Relaxed surfaces of Pt2SiGe (Pmc21)

Miller indices refer to the conventional cell with roughly a = 3.6 Å, b = 6.0 Å, c = 5.7 Å. A slab's termination, or an adsorbate's site, needn't be the most stable one. Unless it was free, the lattice is the bulk crystal's, which may come from another functional.

A (100) slab (4 Ge, 8 Pt and 4 Si atoms), relaxed in RPBE with the first 8 atoms held:
16
Lattice="5.7819 0 0 0 6.1323 0 0 0 19.7893" pbc="T T F"
Ge 3.961 0.985 8.966
Pt 5.74 2.79 8.966
Pt 2.849 3.342 8.966
Ge 1.07 5.147 8.966
Pt 0.065 0.424 10.823
Si 1.838 2.058 10.823
Si 4.729 4.074 10.823
Pt 2.956 5.708 10.823
Pt 5.695 0.32 7.219
Pt 2.804 5.812 7.219
Si 1.78 1.878 7.271
Si 4.671 4.254 7.271
Pt 0.114 2.816 12.413
Pt 3.005 3.316 12.413
Ge 3.99 1.026 12.768
Ge 1.099 5.107 12.768

A (100) slab (4 Ge, 8 Pt and 4 Si atoms), relaxed in RPBE with the first 8 atoms held:
16
Lattice="5.7819 0 0 0 6.1323 0 0 0 19.7893" pbc="T T F"
Pt 5.695 0.32 5.969
Si 1.78 1.878 6.021
Si 4.671 4.254 6.021
Pt 2.804 5.812 5.969
Ge 3.961 0.985 7.716
Pt 5.74 2.79 7.716
Pt 2.849 3.342 7.716
Ge 1.07 5.147 7.716
Pt 5.733 0.285 9.626
Si 1.758 1.989 9.564
Si 4.649 4.144 9.564
Pt 2.842 5.847 9.626
Pt 0.031 2.774 11.093
Pt 2.922 3.358 11.093
Ge 3.903 1.085 11.598
Ge 1.012 5.048 11.598

A (100) slab with H added as an adsorbate (4 Ge, 1 H, 8 Pt and 4 Si atoms), relaxed in RPBE with the first 8 atoms held:
17
Lattice="5.7819 0 0 0 6.1323 0 0 0 19.7893" pbc="T T F"
Ge 3.99 1.026 5.772
Ge 1.099 5.107 5.772
Pt 0.114 2.816 6.126
Pt 3.005 3.316 6.126
Pt 0.065 0.424 7.716
Si 1.838 2.058 7.716
Si 4.729 4.074 7.716
Pt 2.956 5.708 7.716
Ge 3.983 1.013 9.51
Ge 1.092 5.097 9.51
Pt 5.756 2.81 9.657
Pt 2.894 3.338 9.735
Pt 5.668 0.269 11.231
Si 1.733 1.861 11.246
Pt 2.77 5.85 11.267
Si 4.636 4.208 11.407
H 4.739 3.52 12.739

A (100) slab with H added as an adsorbate (4 Ge, 1 H, 8 Pt and 4 Si atoms), relaxed in RPBE with the first 8 atoms held:
17
Lattice="5.7819 0 0 0 6.1323 0 0 0 19.7893" pbc="T T F"
Pt 5.695 0.32 5.969
Si 1.78 1.878 6.021
Si 4.671 4.254 6.021
Pt 2.804 5.812 5.969
Ge 3.961 0.985 7.716
Pt 5.74 2.79 7.716
Pt 2.849 3.342 7.716
Ge 1.07 5.147 7.716
Si 1.764 1.972 9.531
Si 4.701 4.161 9.553
Pt 2.867 5.837 9.645
Pt 5.743 0.29 9.661
Pt 2.97 3.331 11.038
Pt 0.122 2.832 11.093
Ge 4.033 1.126 11.478
Ge 1.132 5.07 11.632
H 3.961 0.428 12.869

A (100) slab with CO added as an adsorbate (1 C, 4 Ge, 1 O, 8 Pt and 4 Si atoms), relaxed in RPBE with the first 8 atoms held:
18
Lattice="5.7819 0 0 0 6.1323 0 0 0 19.7893" pbc="T T F"
Ge 3.99 1.026 5.772
Ge 1.099 5.107 5.772
Pt 0.114 2.816 6.126
Pt 3.005 3.316 6.126
Pt 0.065 0.424 7.716
Si 1.838 2.058 7.716
Si 4.729 4.074 7.716
Pt 2.956 5.708 7.716
Ge 1.136 5.127 9.499
Ge 3.927 0.922 9.653
Pt 5.743 2.763 9.695
Pt 2.87 3.368 9.658
Si 1.804 1.858 11.206
Si 4.649 4.288 11.186
Pt 5.76 0.259 11.272
Pt 2.866 5.87 11.819
C 2.568 5.343 13.637
O 2.365 5.114 14.751

A (100) slab with CO added as an adsorbate (1 C, 4 Ge, 1 O, 8 Pt and 4 Si atoms), relaxed in RPBE with the first 8 atoms held:
18
Lattice="5.7819 0 0 0 6.1323 0 0 0 19.7893" pbc="T T F"
Ge 3.99 1.026 5.772
Ge 1.099 5.107 5.772
Pt 0.114 2.816 6.126
Pt 3.005 3.316 6.126
Pt 0.065 0.424 7.716
Si 1.838 2.058 7.716
Si 4.729 4.074 7.716
Pt 2.956 5.708 7.716
Ge 4.071 1.046 9.522
Pt 2.93 3.352 9.482
Ge 1.064 5.131 9.549
Pt 0.033 2.841 9.959
Pt 2.776 5.904 11.187
Pt 5.653 0.204 11.364
Si 1.915 1.996 11.372
Si 4.454 4.141 11.498
C 3.15 3.062 12.751
O 2.98 3.145 13.927

A (100) slab (4 Ge, 8 Pt and 4 Si atoms), relaxed in RPBE with the first 8 atoms held:
16
Lattice="5.7819 0 0 0 6.1323 0 0 0 19.7893" pbc="T T F"
Ge 3.99 1.026 5.772
Ge 1.099 5.107 5.772
Pt 0.114 2.816 6.126
Pt 3.005 3.316 6.126
Pt 0.065 0.424 7.716
Si 1.838 2.058 7.716
Si 4.729 4.074 7.716
Pt 2.956 5.708 7.716
Ge 4.005 0.997 9.532
Ge 1.117 5.137 9.532
Pt 5.754 2.815 9.666
Pt 2.863 3.318 9.664
Pt 5.71 0.301 11.298
Si 1.785 1.869 11.303
Si 4.676 4.268 11.293
Pt 2.818 5.834 11.3
